Relaxed crystal structures

Ba2Be4Al2O9 (P3), relaxed in r2SCAN:
{"group": "P3", "cell": {"a": 4.834, "c": 9.211}, "sites": [["Ba", "1a", 0, 0, 0], ["Ba", "1b", "1/3", "2/3", 0.5042], ["Al", "1b", "1/3", "2/3", 0.175], ["Al", "1c", "2/3", "1/3", 0.8164], ["Be", "1b", "1/3", "2/3", 0.8198], ["Be", "1c", "2/3", "1/3", 0.1889], ["Be", "1a", 0, 0, 0.325], ["Be", "1a", 0, 0, 0.6744], ["O", "1a", 0, 0, 0.5002], ["O", "1b", "1/3", "2/3", 0.9889], ["O", "1c", "2/3", "1/3", 0.0079], ["O", "3d", 0.3298, 0.3233, 0.2496], ["O", "3d", 0.3187, 0.3333, 0.7496]]}

BaBe4O5 (Pmn21), relaxed in r2SCAN:
{"group": "Pmn2_1", "cell": {"a": 9.206, "b": 5.3, "c": 4.62}, "sites": [["Ba", "2a", 0, 0.1593, 0.5], ["Be", "4b", 0.1709, 0.8808, -0.0091], ["Be", "4b", 0.2526, 0.3709, -0.0142], ["O", "2a", 0, 0.9251, -0.01], ["O", "4b", 0.2422, 0.8787, 0.3212], ["O", "4b", 0.2694, 0.3796, 0.3184]]}
